Relaxed crystal structures

Cd4Te3Se (I-42m), relaxed in r2SCANh:
{"group": "I-42m", "cell": {"a": 6.454, "c": 12.89}, "sites": [["Te", "2a", 0, 0, 0], ["Te", "4d", 0, 0.5, 0.25], ["Se", "2b", 0, 0, 0.5], ["Cd", "8i", 0.2611, 0.2611, 0.1206]]}

Li3VSe4 (I-42m), relaxed in r2SCAN:
{"group": "I-42m", "cell": {"a": 5.854, "c": 11.182}, "sites": [["Li", "2a", 0, 0, 0], ["Li", "4d", 0, 0.5, 0.25], ["V", "2b", 0, 0, 0.5], ["Se", "8i", 0.2747, 0.2747, 0.1167]]}

Cd4Te3S (I-42m), relaxed in r2SCAN:
{"group": "I-42m", "cell": {"a": 6.396, "c": 12.741}, "sites": [["Te", "2a", 0, 0, 0], ["Te", "4d", 0, 0.5, 0.25], ["S", "2b", 0, 0, 0.5], ["Cd", "8i", 0.2682, 0.2682, 0.1178]]}

Zn4Po3Se (I-42m), relaxed in r2SCAN:
{"group": "I-42m", "cell": {"a": 6.161, "c": 12.289}, "sites": [["Po", "2a", 0, 0, 0], ["Po", "4d", 0, 0.5, 0.25], ["Se", "2b", 0, 0, 0.5], ["Zn", "8i", 0.2683, 0.2683, 0.1183]]}

Mg4Po3Se (I-42m), relaxed in r2SCAN:
{"group": "I-42m", "cell": {"a": 6.48, "c": 12.897}, "sites": [["Po", "2a", 0, 0, 0], ["Po", "4d", 0, 0.5, 0.25], ["Se", "2b", 0, 0, 0.5], ["Mg", "8i", 0.2684, 0.2684, 0.1178]]}

Zn4PoSe3 (I-42m), relaxed in r2SCAN:
{"group": "I-42m", "cell": {"a": 5.83, "c": 11.641}, "sites": [["Se", "2a", 0, 0, 0], ["Se", "4d", 0, 0.5, 0.25], ["Po", "2b", 0, 0, 0.5], ["Zn", "8i", 0.2333, 0.2333, 0.1316]]}

Cd4PoSe3 (I-42m), relaxed in r2SCAN:
{"group": "I-42m", "cell": {"a": 6.286, "c": 12.53}, "sites": [["Se", "2a", 0, 0, 0], ["Se", "4d", 0, 0.5, 0.25], ["Po", "2b", 0, 0, 0.5], ["Cd", "8i", 0.2344, 0.2344, 0.1315]]}

Mn4Po3Se (I-42m), relaxed in r2SCAN:
{"group": "I-42m", "cell": {"a": 6.336, "c": 12.681}, "sites": [["Po", "2a", 0, 0, 0], ["Po", "4d", 0, 0.5, 0.25], ["Se", "2b", 0, 0, 0.5], ["Mn", "8i", 0.269, 0.269, 0.1168]]}

Cd4Te3Se (Pmn21), relaxed in r2SCAN:
{"group": "Pmn2_1", "cell": {"a": 9.109, "b": 7.886, "c": 7.464}, "sites": [["Se", "2a", 0, 0.1693, 0.5], ["Te", "2a", 0, 0.8386, 0], ["Te", "4b", 0.2513, 0.3316, 0.001], ["Cd", "2a", 0, 0.1715, 0.8575], ["Cd", "2a", 0, 0.8508, 0.3801], ["Cd", "4b", 0.2404, 0.3274, 0.3812]]}

Cd4Te3Se (P63mc), relaxed in r2SCAN:
{"group": "P6_3mc", "cell": {"a": 9.109, "c": 7.464}, "sites": [["Se", "2b", "1/3", "2/3", 0.25], ["Te", "6c", 0.8318, 0.1682, 0.252], ["Cd", "2b", "1/3", "2/3", 0.6073], ["Cd", "6c", 0.827, 0.173, 0.6322]]}
